Relaxed structures: amorphous SiO2/HfO2 with an oxide layer of 50% Ba and 50% Ti

Each slab has the added oxide between SiO2 below and HfO2 above. Learned potentials melted, quenched and relaxed it. DFT then relaxed only its middle, for up to 12 steps.

A slab (Ba4Hf24O108Si24Ti4), relaxed in r2SCAN:
164
Lattice="10.5 0 0 0 10.5 0 0 0 29" pbc="T T F"
O 7.79 6.24 5.131
O 10.41 6.859 5.121
O 4.939 6.402 5.183
O 6.233 4.165 5.356
O 9.533 4.225 5.461
O 2.525 7.428 5.506
O 0.733 9.463 5.492
O 2.498 0.951 5.671
Si 6.339 5.727 5.686
Si 9.263 5.832 5.713
O 10.414 1.648 5.777
O 7.831 2.153 5.753
Si 0.988 7.881 5.841
O 5.089 1.95 5.915
Si 1.001 0.464 6.119
Si 6.422 2.822 6.223
Si 9.294 2.764 6.187
Si 3.802 6.824 6.298
Si 3.625 1.691 6.582
O 2.949 3.075 7.069
O 3.467 5.588 7.331
O 6.349 5.993 7.293
O 9.305 6.053 7.338
O 4.55 7.909 7.263
O 0.857 7.606 7.444
O 0.977 0.293 7.725
O 1.061 4.887 7.68
O 3.947 0.714 7.816
O 9.174 3.035 7.81
O 6.599 3.22 7.81
O 7.126 8.416 7.768
Si 2.572 4.368 7.943
Si 5.906 7.375 7.998
Si 0.24 6.236 8.073
O 9.079 9.995 8.456
O 6.504 0.295 8.561
Si 7.905 3.385 8.788
Si 7.565 9.588 8.787
Si 0.092 10.321 8.995
Si 4.953 0.47 9.074
O 8.251 4.9 9.386
O 2.952 4.068 9.465
O 5.62 7.144 9.559
O 0.313 6.398 9.659
O 0.605 9.002 9.749
O 4.576 9.571 9.808
O 0.024 0.973 10.139
O 5.009 1.631 10.213
O 7.09 9.116 10.335
O 7.734 2.878 10.37
Si 5.522 8.439 10.52
Si 0.338 7.684 10.642
Si 2.989 4.419 11.041
Si 8.206 4.456 10.961
O 3.687 5.838 11.316
O 9.373 7.699 11.311
O 2.124 0.224 11.546
O 1.473 4.531 11.554
Si 0.601 0.801 11.677
O 7.531 5.74 11.739
O 1.517 7.588 11.732
Si 4.885 2.07 11.791
O 3.728 3.207 11.843
O 9.45 4.116 11.909
O 4.922 8.077 11.945
Ba 7.734 0.344 12.273
O 0.574 2.237 12.392
Si 8.363 7.024 12.404
Ti 3.191 7.243 12.41
Si 0.419 3.828 12.535
O 10.16 10.332 12.535
O 4.482 0.659 12.597
O 6.179 2.477 12.636
Si 3.031 10.485 12.879
O 7.501 8.183 13.083
O 3.05 8.975 13.441
O 9.364 6.36 13.517
O 2.75 6.199 13.861
O 2.255 0.847 14.008
O 0.651 4.319 14.058
Ba 0.432 9.01 14.518
Ti 2.12 5.072 15.153
Ba 6.221 8.34 15.234
Ba 5.755 2.566 15.286
Ti 9.267 6.024 15.299
O 2.825 3.356 15.375
Ti 2.3 1.577 15.671
O 8.883 7.614 15.776
O 7.247 0.217 15.9
O 7.714 5.174 15.931
O 0.702 0.658 16.07
O 3.889 0.739 16.058
O 0.54 5.79 16.213
O 3.49 5.853 16.312
Hf 7.501 0.268 17.797
O 9.146 1.492 17.841
O 2.249 1.747 17.772
O 5.671 4.099 17.784
O 5.564 9.435 17.818
O 5.773 1.497 17.851
O 9.261 4.103 17.915
Hf 7.464 5.225 17.928
O 9.352 9.497 17.865
O 2.233 9.636 17.924
Hf 0.428 0.446 18.027
Hf 3.989 0.418 18.061
Hf 4.11 5.459 18.099
O 2.164 4.555 18.151
Hf 0.284 5.423 18.242
O 6.026 6.656 18.236
O 8.861 6.552 18.588
O 0.723 7.167 19.121
O 3.734 7.119 19.196
Hf 2.229 2.98 19.445
Hf 5.576 8.258 19.387
Hf 9.359 8.298 19.407
Hf 5.75 2.802 19.457
Hf 9.155 2.77 19.463
Hf 2.227 8.432 19.478
O 0.491 1.803 19.593
O 3.948 1.768 19.626
O 7.448 1.646 19.697
O 7.422 4.247 19.837
O 7.455 9.144 19.759
O 4.034 4.285 19.904
O 0.468 9.589 19.935
O 4.004 9.578 19.918
O 0.401 4.301 19.965
O 2.217 3.107 21.571
O 5.715 3.105 21.571
O 9.216 3.106 21.572
O 2.214 8.356 21.572
O 5.716 8.356 21.574
O 9.216 8.356 21.574
O 2.217 0.381 21.767
O 5.718 0.38 21.767
O 9.215 0.38 21.772
O 2.219 5.631 21.764
O 5.715 5.631 21.768
O 9.216 5.629 21.771
Hf 0.467 4.517 22.055
Hf 3.967 4.517 22.056
Hf 7.465 4.518 22.056
Hf 0.466 9.767 22.059
Hf 3.966 9.768 22.056
Hf 7.466 9.767 22.061
Hf 2.217 1.853 23.154
Hf 5.717 1.852 23.154
Hf 9.216 1.852 23.156
Hf 2.218 7.101 23.154
Hf 5.716 7.102 23.157
Hf 9.217 7.102 23.157
O 0.467 3.143 23.525
O 3.966 3.145 23.527
O 7.462 3.144 23.527
O 0.466 8.392 23.529
O 3.962 8.395 23.526
O 7.466 8.394 23.532
O 0.467 0.704 23.581
O 3.968 0.705 23.581
O 7.465 0.705 23.585
O 0.469 5.952 23.58
O 3.967 5.954 23.583
O 7.465 5.955 23.581

A slab (Ba4Hf24O108Si24Ti4), relaxed in r2SCAN:
164
Lattice="10.5 0 0 0 10.5 0 0 0 29" pbc="T T F"
O 7.074 5.351 5.127
O 8.519 3.264 5.198
O 4.987 6.878 5.287
O 9.658 9.838 5.319
O 0.181 1.954 5.467
O 0.359 4.674 5.479
O 10.15 7.222 5.49
O 5.812 2.971 5.566
O 3.707 4.437 5.602
O 2.232 6.563 5.557
O 7.643 7.976 5.568
Si 7.146 3.866 5.796
Si 6.57 6.749 5.778
Si 9.993 3.36 5.89
Si 3.713 6.039 5.95
Si 9.18 8.419 5.995
Si 0.029 0.477 6.118
Si 0.732 6.16 6.059
O 3.584 1.677 6.21
Si 4.358 3.107 6.299
O 1.559 10.446 6.327
Si 2.772 0.63 7.169
O 7.267 3.893 7.42
O 6.54 6.491 7.366
O 9.819 3.483 7.501
O 9.779 0.637 7.563
O 3.912 6.239 7.554
O 9.44 8.628 7.614
O 0.684 6.24 7.689
O 3.672 9.899 7.771
O 4.418 3.445 7.87
O 2.139 1.494 8.397
Si 8.556 4.02 8.375
Si 5.299 6.483 8.378
Si 9.726 9.904 8.639
O 8.817 5.601 8.698
Si 10.328 6.16 9.04
O 5.155 7.95 9.084
Si 3.927 9.059 9.165
Si 4.504 3.857 9.42
O 5.518 5.23 9.43
O 2.576 8.222 9.494
O 0.73 9.989 9.454
O 8.535 10.046 9.707
Si 1.541 1.124 9.833
O 8.45 3.228 9.793
O 10.487 7.582 9.817
O 0.139 1.865 9.934
O 4.91 2.466 10.114
O 3.185 4.457 10.138
O 0.42 5.076 10.085
Si 1.23 8.539 10.329
O 4.289 10.081 10.329
Si 9.43 2.422 10.82
O 2.627 1.241 10.95
O 6.32 0.631 10.968
Si 4.669 1.077 10.973
Si 7.765 10.491 11.149
O 8.714 1.257 11.641
Si 3.299 5.143 11.647
Si 0.329 4.822 11.668
O 3.803 6.626 11.7
O 1.234 8.872 11.832
O 10.199 3.34 11.923
Ba 6.187 7.121 11.903
O 7.79 9.282 12.193
O 1.795 4.901 12.321
O 4.437 4.198 12.38
O 9.696 5.764 12.371
O 4.521 1.475 12.583
Si 4.599 2.907 13.359
Si 8.985 5.464 13.83
Ba 10.135 8.89 13.759
O 7.419 5.882 13.902
O 6.06 2.961 14.071
O 8.919 3.958 14.389
Ba 0.476 2.318 14.529
O 3.433 3.134 14.482
O 9.454 0.507 14.685
O 9.981 6.361 14.8
Ba 7.158 0.49 15.093
O 3.34 6.21 15.217
Hf 6.977 4.193 15.37
Ti 3.305 4.495 15.811
Ti 3.261 7.91 15.979
O 1.703 8.796 16.074
O 4.756 8.899 16.116
O 1.633 4.007 16.24
O 8.56 8.279 16.246
O 5.12 4.183 16.43
Ti 9.398 6.701 16.493
O 7.656 2.83 16.596
O 8.062 5.488 16.68
O 3.256 7.71 17.834
O 10.292 2.615 17.935
O 3.269 5.095 17.948
O 10.271 5.2 17.908
O 10.269 7.713 17.929
O 6.773 10.32 17.904
O 3.248 2.653 18.025
O 10.2 10.245 18.034
Hf 8.599 3.843 18.105
O 6.68 7.748 18.055
O 3.207 10.259 18.084
Hf 5.033 8.978 18.212
Hf 8.445 8.954 18.238
Hf 1.446 9.077 18.209
Hf 1.482 3.74 18.279
Ti 4.825 3.897 18.377
O 6.599 4.574 18.498
O 5.206 2.291 19.363
O 8.332 2.264 19.445
Hf 3.249 1.172 19.472
Hf 10.219 1.168 19.464
Hf 6.724 6.339 19.527
Hf 3.209 6.418 19.535
Hf 6.766 1.021 19.562
Hf 10.267 6.406 19.573
O 1.478 2.256 19.742
O 4.921 7.51 19.733
O 8.497 7.513 19.702
O 1.515 7.599 19.689
O 8.601 5.014 19.949
O 1.446 10.286 19.946
O 5.018 10.261 19.948
O 1.469 5.024 19.951
O 4.757 4.97 19.998
O 8.46 10.242 19.979
O 3.216 0.909 21.637
O 6.721 0.906 21.637
O 10.218 0.909 21.64
O 3.215 6.16 21.639
O 6.72 6.156 21.634
O 10.221 6.157 21.634
O 3.219 3.63 21.834
O 6.719 3.629 21.827
O 10.22 3.629 21.836
O 3.218 8.882 21.836
O 6.72 8.878 21.83
O 10.218 8.88 21.831
Hf 1.47 4.745 22.123
Hf 4.969 4.744 22.119
Hf 8.47 4.744 22.117
Hf 1.467 9.996 22.123
Hf 4.97 9.994 22.12
Hf 8.469 9.996 22.121
Hf 3.219 2.158 23.223
Hf 6.719 2.158 23.22
Hf 10.218 2.158 23.227
Hf 3.218 7.408 23.224
Hf 6.72 7.406 23.22
Hf 10.218 7.407 23.221
O 1.469 0.863 23.598
O 4.968 0.861 23.592
O 8.469 0.863 23.597
O 4.97 3.303 23.645
O 8.465 3.306 23.647
O 1.467 6.113 23.597
O 4.971 6.111 23.593
O 8.47 6.112 23.59
O 1.466 8.556 23.648
O 4.97 8.553 23.647
O 8.468 8.554 23.648
O 1.469 3.306 23.65

A slab (Ba4Hf24O108Si24Ti4), relaxed in r2SCAN:
164
Lattice="10.5 0 0 0 10.5 0 0 0 29" pbc="T T F"
O 1.726 0.815 5.14
O 8.563 4.352 5.193
O 4.494 1.259 5.338
O 8.873 7.211 5.273
O 9.904 9.843 5.261
O 7.326 1.817 5.463
O 9.898 2.016 5.498
O 2.766 3.223 5.521
O 5.592 3.574 5.745
Si 0.227 0.651 5.802
Si 2.967 1.622 5.832
Si 8.208 5.837 5.849
O 6.58 5.995 5.802
Si 8.563 2.838 5.879
Si 5.797 2.002 6.006
O 1.761 5.754 6.025
Si 9.53 8.482 6.088
Si 2.728 4.519 6.474
Si 5.654 4.928 6.61
O 0.451 7.987 6.642
O 4.114 5.325 6.736
Si 1.43 6.865 7.177
O 8.553 8.902 7.302
O 0.432 0.506 7.417
O 2.876 1.287 7.426
O 8.64 5.703 7.42
O 8.455 3.114 7.493
O 5.712 1.647 7.577
O 2.737 7.598 7.807
O 2.188 3.916 7.89
O 6.353 4.644 8.056
Si 7.969 4.474 8.267
Si 1.719 0.686 8.401
O 0.811 6.047 8.428
O 6.681 10.021 8.72
Si 8.082 9.222 8.799
Si 5.972 0.974 9.037
Si 1.611 4.808 9.085
O 2.168 9.784 9.075
Si 2.772 8.314 9.257
O 7.838 7.845 9.646
O 9.205 10.056 9.629
O 1.378 1.614 9.681
O 4.54 0.567 9.788
O 8.433 4.619 9.774
O 4.299 8.157 9.81
O 2.867 5.28 10.035
O 6.721 1.927 10.064
O 0.546 4.138 10.065
O 1.883 7.62 10.485
Si 2.5 6.305 11.242
Si 9.212 10.323 11.245
Si 1.325 1.355 11.275
Si 7.747 7.748 11.258
Si 4.296 0.542 11.388
Si 8.165 4.704 11.361
Si 4.669 8.117 11.394
O 0.265 0.194 11.659
O 8.259 1.002 11.653
O 6.968 3.743 11.716
Si 0.521 4.172 11.672
O 6.214 7.981 11.721
O 2.792 0.99 11.846
O 8.029 6.264 11.798
Si 6.939 2.044 11.868
O 8.736 8.877 11.905
O 4.189 9.524 12.011
O 5.362 1.447 12.137
O 1.103 2.738 12.102
O 3.792 6.874 12.07
O 9.528 4.329 12.194
O 1.465 5.446 12.202
O 7.274 2.13 13.499
Ba 3.152 2.848 14.345
Ba 2.384 9.516 14.441
O 0.38 3.084 14.822
O 5.295 3.867 14.763
O 4.981 8.834 14.873
O 9.97 0.354 15.007
O 0.255 8.184 15.137
Hf 6.626 2.551 15.242
Ba 5.748 6.267 15.202
Ba 10.287 5.554 15.298
O 4.886 1.123 15.375
Ti 9.383 9.196 15.573
O 7.851 4.144 15.849
O 8.02 7.921 15.789
O 7.313 0.502 15.926
O 1.973 0.996 15.871
Ti 0.215 1.802 15.922
Ti 5.547 10.073 15.97
O 2.516 4.544 16.124
O 9.273 2.226 17.338
O 4.17 6.648 17.377
O 4.006 9.69 17.378
O 9.235 9.53 17.46
O 6.609 2.531 17.641
O 1.24 2.594 17.622
O 3.745 2.568 17.628
O 9.196 6.005 17.585
O 6.692 6.042 17.664
O 1.479 9.472 17.703
O 6.577 9.454 17.699
Ti 2.553 4.14 17.79
Hf 7.857 4.328 17.843
O 1.474 6.156 17.761
Hf 2.657 0.828 17.865
Hf 7.866 0.761 17.907
Hf 7.942 7.725 17.9
Hf 2.687 7.807 18.067
Hf 5.167 2.652 19.132
O 4.056 4.476 19.082
Hf 5.219 6.155 19.098
Hf 10.457 2.498 19.186
Hf 0.055 5.992 19.167
Hf 0.049 9.52 19.173
Hf 5.227 9.598 19.223
O 9.324 4.173 19.264
O 9.385 7.81 19.331
O 9.351 0.714 19.388
O 4.115 0.816 19.373
O 4.039 7.918 19.55
O 1.401 0.813 19.557
O 6.63 0.786 19.584
O 1.343 4.26 19.578
O 6.556 4.301 19.575
O 6.631 7.796 19.593
O 1.367 7.801 19.678
O 0.218 2.551 21.274
O 5.468 2.552 21.281
O 0.216 6.053 21.276
O 5.465 6.054 21.281
O 0.215 9.551 21.276
O 5.464 9.553 21.282
O 2.747 2.553 21.474
O 7.995 2.553 21.478
O 2.744 6.052 21.475
O 7.993 6.055 21.479
O 2.743 9.553 21.475
O 7.992 9.553 21.478
Hf 1.632 0.803 21.759
Hf 6.882 0.804 21.766
Hf 1.633 4.301 21.759
Hf 6.883 4.303 21.765
Hf 1.631 7.802 21.759
Hf 6.88 7.804 21.768
Hf 4.218 2.551 22.865
Hf 9.47 2.552 22.863
Hf 4.216 6.051 22.865
Hf 9.469 6.053 22.862
Hf 4.215 9.552 22.866
Hf 9.469 9.552 22.862
O 0.264 0.803 23.23
O 5.513 0.802 23.238
O 0.264 4.3 23.23
O 5.513 4.302 23.235
O 0.264 7.803 23.233
O 5.512 7.802 23.24
O 3.071 0.803 23.288
O 8.323 0.803 23.291
O 3.072 4.302 23.289
O 8.325 4.305 23.29
O 3.071 7.802 23.287
O 8.324 7.804 23.291

A slab (Ba4Hf24O108Si24Ti4), relaxed in r2SCAN:
164
Lattice="10.5 0 0 0 10.5 0 0 0 29" pbc="T T F"
O 9.453 1.031 5.175
O 2.692 1.472 5.188
O 0.976 9.902 5.167
O 3.265 4.152 5.41
O 4.354 6.725 5.433
O 9.105 8.671 5.374
O 3.424 9.337 5.36
O 8.498 3.562 5.557
Si 9.963 10.041 5.686
O 0.69 3.065 5.805
O 5.934 4.643 5.845
Si 2.359 10.477 5.782
Si 2.338 2.895 5.938
O 8.193 6.123 5.901
Si 9.647 2.476 5.97
Si 4.397 5.188 6.048
Si 4.208 8.184 6.18
Si 7.524 4.675 6.285
Si 8.807 7.499 6.507
O 5.645 8.907 6.459
O 9.979 10.101 7.309
O 2.252 0.192 7.414
O 10.143 7.243 7.37
O 9.347 2.107 7.533
O 2.799 2.696 7.494
O 3.351 7.867 7.533
O 3.961 5.355 7.616
O 7.769 8.031 7.614
Si 6.704 9.219 7.644
O 7.481 0.161 7.66
O 7.533 4.379 7.871
Si 9.003 0.622 8.09
Si 2.952 1.328 8.359
Si 3.072 6.487 8.369
O 1.5 6.109 8.502
O 4.458 0.77 8.623
Si 0.026 6.647 8.801
O 6.071 9.297 9.13
O 9.503 5.449 9.167
Si 8.127 4.607 9.348
O 9.247 0.318 9.645
O 2.212 1.631 9.737
Si 4.854 10.16 9.74
O 3.719 9.026 9.903
O 8.471 3.132 9.955
O 3.449 6.568 9.998
O 0.164 7.77 9.952
O 7.062 5.253 10.362
Si 4.171 7.777 10.845
Si 1.433 1.731 11.122
O 0.298 2.906 11.139
O 5.708 7.305 11.051
Si 9.622 0.043 11.193
O 4.996 0.202 11.267
O 0.718 0.316 11.392
Si 9.173 2.789 11.36
Si 6.18 5.835 11.627
O 9.419 6.39 11.632
Si 10.35 7.727 11.561
O 9.37 9.07 11.788
O 8.832 1.292 11.92
O 4.95 4.996 12.146
O 2.49 2.176 12.262
O 3.872 8.44 12.347
O 8.663 3.857 12.441
Ba 2.502 5.034 12.603
O 1.062 7.615 12.568
Si 4.681 9.872 12.69
Si 8.79 5.452 12.772
O 7.262 6.015 12.914
O 6.044 9.752 13.46
O 3.593 0.241 13.606
Si 2.604 1.542 13.793
O 9.899 5.502 13.935
O 1.131 1.153 14.28
Ba 6.426 1.686 14.567
O 3.235 2.709 14.69
Ba 1.934 8.229 14.988
O 8.889 0.94 15.14
O 2.639 5.471 15.126
Ba 7.545 8.735 15.265
O 8.036 4.684 15.451
Ti 10.421 1.355 15.746
Ti 9.858 5.068 15.726
O 0.226 3.423 15.994
Ti 6.407 5.081 16.037
O 5.265 3.643 16.088
O 0.031 6.71 16.149
O 5.817 6.749 16.082
O 5.981 10.404 16.191
Hf 3.041 4.027 16.277
O 0.601 10.258 16.42
O 2.106 2.471 17.604
O 4.216 5.022 17.833
O 9.531 5.024 17.802
O 4.311 8.614 17.84
O 9.97 1.497 17.86
O 4.453 1.604 17.93
O 6.795 5.049 17.874
O 1.627 5.09 17.851
O 9.55 8.558 17.907
O 6.999 1.767 17.968
O 1.538 8.467 17.979
O 6.855 8.502 17.952
Hf 5.576 10.35 18.064
Hf 0.321 3.369 18.22
Hf 0.238 6.834 18.213
Hf 5.462 6.968 18.193
Ti 0.216 10.034 18.21
Hf 5.54 3.245 18.33
Hf 8.289 1.537 19.444
Hf 2.949 1.65 19.36
Hf 2.947 8.654 19.414
Hf 2.899 5.117 19.482
Hf 8.164 5.056 19.47
Hf 8.155 8.575 19.463
O 4.014 6.857 19.641
O 9.332 10.291 19.611
O 3.998 10.369 19.635
O 1.477 10.463 19.643
O 9.3 3.321 19.65
O 4.064 3.355 19.75
O 9.268 6.781 19.661
O 6.815 10.348 19.839
O 1.491 3.356 19.917
O 6.775 3.432 19.934
O 1.488 6.747 19.901
O 6.729 6.779 19.862
O 2.644 8.596 21.547
O 2.646 1.598 21.552
O 7.896 1.597 21.554
O 2.645 5.091 21.55
O 7.895 5.093 21.555
O 7.893 8.595 21.553
O 0.118 1.6 21.748
O 5.367 1.592 21.742
O 0.116 5.095 21.746
O 5.367 5.089 21.747
O 0.116 8.596 21.748
O 5.366 8.591 21.744
Hf 1.235 3.348 22.036
Hf 6.485 3.342 22.035
Hf 1.23 6.845 22.032
Hf 6.481 6.841 22.035
Hf 1.232 10.347 22.034
Hf 6.483 10.343 22.035
Hf 3.899 1.591 23.135
Hf 9.148 1.597 23.139
Hf 3.896 5.089 23.136
Hf 9.148 5.094 23.139
Hf 3.894 8.591 23.133
Hf 9.145 8.594 23.138
O 2.604 3.346 23.511
O 7.853 3.345 23.512
O 2.6 6.846 23.503
O 7.85 6.848 23.51
O 2.602 10.342 23.507
O 7.851 10.345 23.51
O 5.046 3.338 23.561
O 10.296 3.348 23.564
O 5.041 6.839 23.559
O 10.292 6.844 23.561
O 5.043 10.341 23.557
O 10.293 10.347 23.559

A slab (Ba4Hf24O108Si24Ti4), relaxed in r2SCAN:
164
Lattice="10.5 0 0 0 10.5 0 0 0 29" pbc="T T F"
O 9.097 1.572 5.058
O 8.231 4.339 5.147
O 7.171 6.848 5.148
O 8.261 9.441 5.204
O 0.413 10.182 5.447
Si 9.341 0.075 5.709
O 5.529 4.785 5.819
Si 7.1 5.345 5.829
Si 7.196 8.347 5.836
O 3.192 10.084 5.799
Si 8.939 3.014 5.85
O 5.653 8.899 5.854
O 5.599 0.946 6.033
O 2.897 3.779 6.271
O 10.487 3.394 6.361
Si 4.717 10.113 6.419
Si 1.708 10.411 6.431
O 1.726 1.472 6.87
O 7.702 2.66 6.874
Si 1.526 3.075 6.935
Si 4.393 4.19 6.877
Si 6.295 1.896 7.171
O 9.164 0.213 7.327
O 7.541 5.536 7.388
O 7.702 8.119 7.366
O 5.116 2.912 7.573
O 1.435 9.415 7.688
O 4.487 10.1 8.028
O 4.138 5.215 8.11
Si 7.386 6.855 8.332
O 6.744 0.899 8.362
O 1.603 3.578 8.468
Si 8.28 0.438 8.648
O 5.848 6.997 8.831
Si 1.337 9.023 9.249
O 0.464 7.674 9.295
O 9.061 1.622 9.415
O 10.267 5.163 9.376
Si 4.96 5.742 9.418
Si 4.392 9.28 9.381
O 8.402 6.873 9.531
O 2.937 8.811 9.659
Si 0.931 4.148 9.804
O 8.025 9.725 9.762
Si 9.918 6.621 9.973
O 5.867 4.681 10.184
O 0.797 10.158 10.22
O 3.984 6.556 10.397
O 5.491 9.421 10.447
O 0.442 2.918 10.7
O 2.043 4.907 10.682
Si 9.48 2.188 10.885
Si 7.062 9.426 11.075
O 8.443 3.288 11.378
Si 2.805 6.139 11.415
O 9.994 6.657 11.565
O 5.991 2.291 11.655
Ti 6.752 3.99 11.711
O 1.918 7.428 11.73
O 7.227 7.992 11.766
O 9.798 0.98 11.898
Si 0.571 10.449 11.865
O 7.104 0.03 12.2
Ba 3.254 2.537 12.498
O 7.549 5.514 12.512
Si 0.472 7.531 12.538
O 10.476 9.062 12.482
O 1.862 0.476 12.571
O 3.404 5.456 12.72
Si 6.293 1.282 12.95
Si 7.178 6.985 13.077
O 5.539 4.149 13.248
O 4.876 0.846 13.521
O 5.56 6.835 13.554
Si 4.709 5.432 13.716
O 7.337 1.873 14.012
O 0.631 6.897 13.959
O 8.069 7.493 14.303
O 2.721 2.814 15.068
O 3.398 8.006 15.078
O 4.058 5.333 15.168
Ba 3.187 0.136 15.405
Ba 8.039 3.913 15.391
Ba 8.197 10.3 15.468
Hf 1.637 7.364 15.621
Ti 5.032 7.344 15.83
O 6.185 8.625 15.871
O 0.862 9.132 15.934
O 6.396 5.909 15.994
O 1.542 5.346 16.101
Ti 2.944 4.092 16.193
Ti 8.024 7.133 16.303
O 9.359 5.944 16.434
O 9 8.4 17.225
O 4.262 6.951 17.486
O 4.332 0.701 17.62
O 7.118 0.819 17.635
O 4.367 3.808 17.552
O 9.706 0.486 17.682
O 9.733 3.614 17.727
O 1.8 3.578 17.779
O 6.938 3.801 17.815
O 1.369 7.319 17.775
O 1.716 0.398 17.894
Hf 0.404 5.332 17.921
O 7.065 7.04 17.977
Hf 0.411 9.27 17.987
Hf 5.646 2.069 18.199
Hf 5.725 5.516 18.165
Hf 0.387 2.009 18.355
O 9.379 5.73 19.234
Hf 3.22 0.243 19.31
Hf 8.204 0.345 19.294
Hf 3.056 7.383 19.291
Hf 3.087 3.805 19.434
Hf 8.312 3.863 19.37
Hf 8.301 7.606 19.431
O 4.146 8.984 19.369
O 4.187 5.554 19.559
O 9.567 9.167 19.55
O 4.248 2.127 19.698
O 9.431 2.07 19.717
O 1.605 5.429 19.669
O 1.676 9.04 19.718
O 6.91 2.086 19.836
O 7.041 9.158 19.835
O 1.69 2.12 19.871
O 6.876 5.401 19.861
O 2.821 0.319 21.466
O 8.073 0.327 21.473
O 2.823 3.823 21.468
O 8.073 3.817 21.473
O 2.823 7.321 21.471
O 8.072 7.321 21.472
O 0.294 0.321 21.662
O 5.545 0.322 21.662
O 0.296 3.822 21.664
O 5.545 3.82 21.666
O 0.294 7.322 21.666
O 5.546 7.32 21.667
Hf 1.41 2.071 21.948
Hf 6.663 2.071 21.958
Hf 1.411 5.572 21.954
Hf 6.66 5.57 21.956
Hf 1.41 9.071 21.952
Hf 6.66 9.072 21.953
Hf 4.074 0.319 23.052
Hf 9.326 0.321 23.056
Hf 4.073 3.819 23.054
Hf 9.326 3.82 23.057
Hf 4.075 7.319 23.055
Hf 9.325 7.32 23.056
O 2.78 2.072 23.422
O 8.031 2.074 23.436
O 2.78 5.571 23.429
O 8.031 5.572 23.429
O 2.78 9.075 23.427
O 8.03 9.075 23.427
O 5.221 2.068 23.48
O 10.474 2.07 23.477
O 5.221 5.569 23.48
O 10.472 5.571 23.48
O 5.221 9.07 23.477
O 10.472 9.071 23.48

A slab (Ba4Hf24O108Si24Ti4), relaxed in r2SCAN:
164
Lattice="10.5 0 0 0 10.5 0 0 0 30" pbc="T T F"
O 8.393 4.509 5.506
O 8.244 7.063 5.496
O 7.973 9.884 5.581
O 0.347 5.81 5.717
O 7.394 2.097 5.848
O 5.726 4.216 5.981
O 3.001 4.612 6.01
Si 9.213 5.822 6.033
O 9.852 1.128 6.184
Si 7.237 3.66 6.285
Si 8.273 8.459 6.338
Si 8.248 0.815 6.357
O 0.649 3.451 6.428
Si 1.443 4.853 6.521
O 4.195 2.248 6.617
Si 4.308 3.884 6.705
O 9.821 8.393 6.774
Si 0.405 1.994 7.065
O 1.873 1.411 7.315
O 1.326 9.439 7.584
Si 3.43 1.327 7.705
O 9.158 5.789 7.66
O 7.431 8.527 7.753
O 3.8 10.243 7.81
O 7.784 0.582 7.911
O 7.485 3.846 7.898
O 1.698 5.361 8.051
Si 0.031 8.687 8.177
O 4.382 4.26 8.308
O 3.086 7.684 8.372
Si 2.68 9.255 8.432
O 10.147 2.132 8.46
Si 8.338 4.94 8.756
Si 7.905 9.722 8.792
Si 1.965 6.646 8.991
O 0.535 7.417 9.047
O 9.495 9.501 9.121
O 3.798 1.893 9.177
Si 4.552 3.271 9.529
O 7.402 5.883 9.648
O 6.124 3.064 9.814
O 9.329 4.143 9.783
Si 9.631 2.558 9.948
O 2.388 9.579 10.018
O 6.988 10.116 10.035
O 2.434 6.2 10.483
O 8.274 1.868 10.601
O 3.802 3.722 10.87
Si 6.771 2.347 11.1
O 0.291 2.441 11.127
Si 7.453 6.369 11.209
O 7.536 7.971 11.205
O 5.188 8.982 11.423
Si 6.756 9.333 11.427
Si 1.881 9.415 11.554
O 5.332 1.684 11.73
O 0.785 0.049 11.842
O 6.042 5.802 11.904
O 8.683 5.913 12.037
O 1.332 7.951 11.952
Si 4.043 2.685 12.095
Si 2.33 6.625 12.079
Si 1.026 1.56 12.327
O 7.129 3.421 12.277
O 2.617 2.014 12.473
O 3.056 9.741 12.645
O 7.233 10.166 12.723
O 3.719 7.251 12.757
Si 4.351 8.755 12.765
Si 6.087 4.543 12.895
Ba 10.074 4.42 12.995
O 1.863 5.499 13.089
O 4.631 3.758 13.202
O 0.341 1.772 13.776
O 5.189 9.166 14.076
O 6.605 4.793 14.382
O 6.257 1.676 14.502
Ti 6.736 10.476 14.531
O 8.508 0.108 15.137
O 9.094 5.58 15.146
Ti 6.968 3.197 15.272
Ba 3.363 4.691 15.54
O 8.75 2.971 15.616
Hf 10.061 1.324 15.652
Ba 8.97 8.007 15.895
Ba 3.444 8.977 16.051
O 0.63 10.219 16.307
O 0.789 3.295 16.358
Ti 10.007 4.748 16.358
O 6.112 9.965 16.377
O 5.804 3.48 16.543
O 4.487 6.715 16.465
O 0.432 6.327 16.791
O 9.827 1.416 17.832
O 7.043 1.482 17.901
O 9.408 4.347 18.059
O 7.201 7.496 18.089
Ti 5.924 10.379 18.114
O 4.216 4.604 18.203
Hf 5.36 6.581 18.175
O 4.608 1.222 18.317
O 1.907 1.363 18.257
O 1.953 8.38 18.255
O 9.806 8.509 18.431
O 4.74 8.719 18.416
Hf 0.713 10.16 18.382
Hf 5.779 3.128 18.542
Hf 0.723 3.027 18.558
Hf 0.62 6.872 18.749
O 1.496 4.984 18.78
O 6.693 5.036 18.817
Hf 8.433 1.364 19.362
O 7.361 10.034 19.442
Hf 8.136 8.148 19.672
Hf 8.414 4.59 19.795
Hf 3.274 1.276 19.897
O 7.281 2.893 19.945
Hf 3.169 4.71 19.892
O 9.93 0.075 20.015
O 9.437 6.415 19.995
O 4.252 6.615 19.975
Hf 3.32 8.568 19.958
O 9.875 2.957 20.105
O 2.012 10.148 20.075
O 2.056 2.965 20.162
O 4.58 3.083 20.246
O 1.519 7.159 20.591
O 4.544 10.177 20.558
O 6.87 7.497 21.26
O 9.177 8.476 21.568
O 8.71 4.475 21.807
O 3.519 4.841 21.881
O 3.536 1.462 22.041
O 6.15 1.46 21.99
O 8.857 1.564 22.019
O 6.047 4.907 22
O 3.586 8.311 22.005
Hf 9.944 10.371 21.955
O 0.765 4.934 22.224
Hf 0.095 6.93 22.207
Hf 5.026 3.188 22.377
Hf 5.132 6.721 22.407
O 0.837 1.275 22.549
Hf 10.194 3.132 22.484
Hf 4.933 10.401 22.72
O 0.858 8.879 22.754
Hf 7.707 8.143 23.078
O 5.732 8.67 23.209
Hf 7.619 4.835 23.402
O 9.011 6.567 23.414
Hf 2.312 4.937 23.526
O 8.447 10.042 23.517
Hf 7.486 1.521 23.555
Hf 2.412 1.657 23.688
Hf 2.553 8.284 23.663
O 3.659 3.258 23.917
O 6.38 3.274 23.885
O 3.737 6.549 23.926
O 6.581 6.509 23.904
O 8.855 3.191 24.037
O 1.283 6.693 23.968
O 1.181 3.267 24.089
O 3.113 10.239 24.112
O 5.87 0.578 24.295
